Relaxed structures from a DFT study of Ti(CH3NCH2)(N(CH3)2)Cl2 adsorbed on N/Ti-terminated TiN(100)

They can include metastable forms and reference structures, such as a clean host or a free molecule. Learned potentials proposed many of the starting structures, and made any amorphous part.

A slab (C4Cl2H11N50Ti49), relaxed in rev-vdW-DF2 with the first 48 atoms held:
116
Lattice="10.7848 0 0 -4.148 9.9552 0 0 0 25" pbc="T T F"
N 0.01 0 6
Ti 2.084 0.415 6
N 4.158 0.83 6
Ti 6.232 1.244 6
N 8.306 1.659 6
Ti -0.405 2.074 6
N 1.669 2.489 6
Ti 3.743 2.904 6
N 5.817 3.318 6
Ti 7.891 3.733 6
N -0.82 4.148 6
Ti 1.254 4.563 6
N 3.328 4.978 6
Ti 5.402 5.392 6
N 7.476 5.807 6
Ti -1.234 6.222 6
N 0.84 6.637 6
Ti 2.914 7.052 6
N 4.988 7.466 6
Ti 7.062 7.881 6
N -1.649 8.296 6
Ti 0.425 8.711 6
N 2.499 9.126 6
Ti 4.573 9.54 6
Ti 0.01 0 8.115
N 2.084 0.415 8.115
Ti 4.158 0.83 8.115
N 6.232 1.244 8.115
Ti 8.306 1.659 8.115
N -0.405 2.074 8.115
Ti 1.669 2.489 8.115
N 3.743 2.904 8.115
Ti 5.817 3.318 8.115
N 7.891 3.733 8.115
Ti -0.82 4.148 8.115
N 1.254 4.563 8.115
Ti 3.328 4.978 8.115
N 5.402 5.392 8.115
Ti 7.476 5.807 8.115
N -1.234 6.222 8.115
Ti 0.84 6.637 8.115
N 2.914 7.052 8.115
Ti 4.988 7.466 8.115
N 7.062 7.881 8.115
Ti -1.649 8.296 8.115
N 0.425 8.711 8.115
Ti 2.499 9.126 8.115
N 4.573 9.54 8.115
N 0.011 0 10.239
Ti 2.117 0.389 10.224
Ti 6.213 1.221 10.223
N 8.302 1.658 10.241
Ti -0.399 2.069 10.211
N 1.669 2.488 10.241
Ti 3.745 2.882 10.22
N 5.817 3.316 10.241
Ti 7.891 3.732 10.217
N -0.821 4.151 10.239
Ti 1.251 4.591 10.222
N 3.327 4.98 10.237
Ti 5.393 5.396 10.212
N 7.479 5.808 10.238
Ti -1.213 6.253 10.229
N 0.837 6.643 10.25
Ti 2.875 7.07 10.223
N 4.985 7.467 10.239
Ti 7.089 7.89 10.22
Ti 4.548 9.535 10.225
N 4.16 0.822 10.263
N -1.641 8.297 10.26
N 2.487 9.125 10.259
Ti 0.42 8.707 10.367
Ti -0.002 0.009 12.224
Ti 8.31 1.671 12.23
Ti 1.657 2.493 12.224
Ti 5.826 3.327 12.23
Ti -0.83 4.134 12.23
Ti 3.343 4.97 12.225
Ti 7.465 5.795 12.224
Ti 4.997 7.461 12.221
N 2.063 0.43 12.328
N 6.246 1.267 12.335
N 3.741 2.931 12.335
N 1.259 4.536 12.348
N -1.251 6.197 12.339
N 2.93 7.043 12.326
Ti 2.553 9.143 12.349
Ti 4.147 0.892 12.374
N -0.406 2.074 12.377
N 7.89 3.735 12.382
N 5.402 5.395 12.378
Ti 0.851 6.579 12.387
N 7.043 7.877 12.352
Ti -1.696 8.285 12.387
N 4.596 9.547 12.352
N 0.419 8.703 12.493
N 0.916 6.484 14.583
Ti 0.317 8.55 14.562
C -1.97 8.289 14.749
Cl 4.123 1.067 14.846
H 2.37 4.953 14.843
H -1.111 5.86 14.812
H 3.033 6.63 14.766
H -2.568 7.351 14.752
H -2.665 9.157 14.755
H 0.103 4.538 14.873
Cl 2.647 9.15 14.904
C 2.201 6.018 15.123
C -0.107 5.595 15.157
N -1.037 8.354 15.818
H 2.201 6.052 16.23
H -0.096 5.639 16.262
C -1.457 8.742 17.137
H -1.976 9.72 17.102
H -2.161 8.002 17.562
H -0.59 8.829 17.808

A slab (C4Cl2H11N50Ti49), relaxed in rev-vdW-DF2 with the first 48 atoms held:
116
Lattice="10.7848 0 0 -4.148 9.9552 0 0 0 25" pbc="T T F"
N 0.01 0 6
Ti 2.084 0.415 6
N 4.158 0.83 6
Ti 6.232 1.244 6
N 8.306 1.659 6
Ti -0.405 2.074 6
N 1.669 2.489 6
Ti 3.743 2.904 6
N 5.817 3.318 6
Ti 7.891 3.733 6
N -0.82 4.148 6
Ti 1.254 4.563 6
N 3.328 4.978 6
Ti 5.402 5.392 6
N 7.476 5.807 6
Ti -1.234 6.222 6
N 0.84 6.637 6
Ti 2.914 7.052 6
N 4.988 7.466 6
Ti 7.062 7.881 6
N -1.649 8.296 6
Ti 0.425 8.711 6
N 2.499 9.126 6
Ti 4.573 9.54 6
Ti 0.01 0 8.115
N 2.084 0.415 8.115
Ti 4.158 0.83 8.115
N 6.232 1.244 8.115
Ti 8.306 1.659 8.115
N -0.405 2.074 8.115
Ti 1.669 2.489 8.115
N 3.743 2.904 8.115
Ti 5.817 3.318 8.115
N 7.891 3.733 8.115
Ti -0.82 4.148 8.115
N 1.254 4.563 8.115
Ti 3.328 4.978 8.115
N 5.402 5.392 8.115
Ti 7.476 5.807 8.115
N -1.234 6.222 8.115
Ti 0.84 6.637 8.115
N 2.914 7.052 8.115
Ti 4.988 7.466 8.115
N 7.062 7.881 8.115
Ti -1.649 8.296 8.115
N 0.425 8.711 8.115
Ti 2.499 9.126 8.115
N 4.573 9.54 8.115
Ti 2.066 0.388 10.224
N 4.153 0.829 10.241
Ti 6.236 1.237 10.209
N 8.307 1.659 10.237
Ti -0.399 2.049 10.223
N 1.67 2.485 10.241
Ti 3.742 2.903 10.217
N 5.816 3.323 10.243
Ti 7.888 3.766 10.221
N -0.82 4.148 10.235
Ti 1.248 4.565 10.212
N 3.333 4.978 10.238
Ti 5.427 5.427 10.241
Ti -1.276 6.241 10.215
N 0.838 6.638 10.233
Ti 2.946 7.061 10.218
Ti 0.4 8.707 10.222
N 2.499 9.125 10.235
Ti 4.606 9.512 10.219
N 7.474 5.814 10.259
N 4.994 7.468 10.252
N -1.661 8.294 10.267
N -4.135 9.942 10.268
Ti 7.055 7.87 10.393
Ti 4.16 0.842 12.231
Ti 8.293 1.666 12.216
Ti 1.68 2.495 12.232
Ti 5.808 3.302 12.232
Ti -0.796 4.132 12.221
Ti 3.318 4.961 12.231
Ti 0.852 6.631 12.21
Ti 2.475 9.143 12.225
N 2.097 0.433 12.336
N 7.897 3.699 12.349
N -1.211 6.216 12.296
N 2.881 7.048 12.328
N 0.445 8.718 12.347
N 4.556 9.558 12.316
Ti -0.004 0.067 12.373
N 6.231 1.246 12.376
N -0.407 2.096 12.354
N 3.743 2.903 12.382
N 1.256 4.566 12.377
N 5.39 5.363 12.367
Ti 7.508 5.742 12.426
Ti 4.908 7.472 12.397
Ti -1.585 8.311 12.378
N 7.041 7.859 12.51
H -0.846 5.624 14.54
N 7.809 5.729 14.531
Ti 6.926 7.642 14.513
H 4.263 5.468 14.615
N 4.674 7.57 14.566
H 2.841 8.663 14.683
H 4.332 9.673 14.78
Cl 0.061 0.127 14.895
H 2.853 6.529 14.903
Cl -1.481 8.319 14.888
H 9.067 4.099 14.973
C -1.718 5.207 15.06
C 3.939 6.406 15.088
C 3.896 8.716 15.062
H 5.922 5.054 15.279
C 6.747 5.749 15.458
H -1.611 5.449 16.131
H 4.076 6.29 16.179
H 3.807 8.686 16.165
H 7.068 5.749 16.517
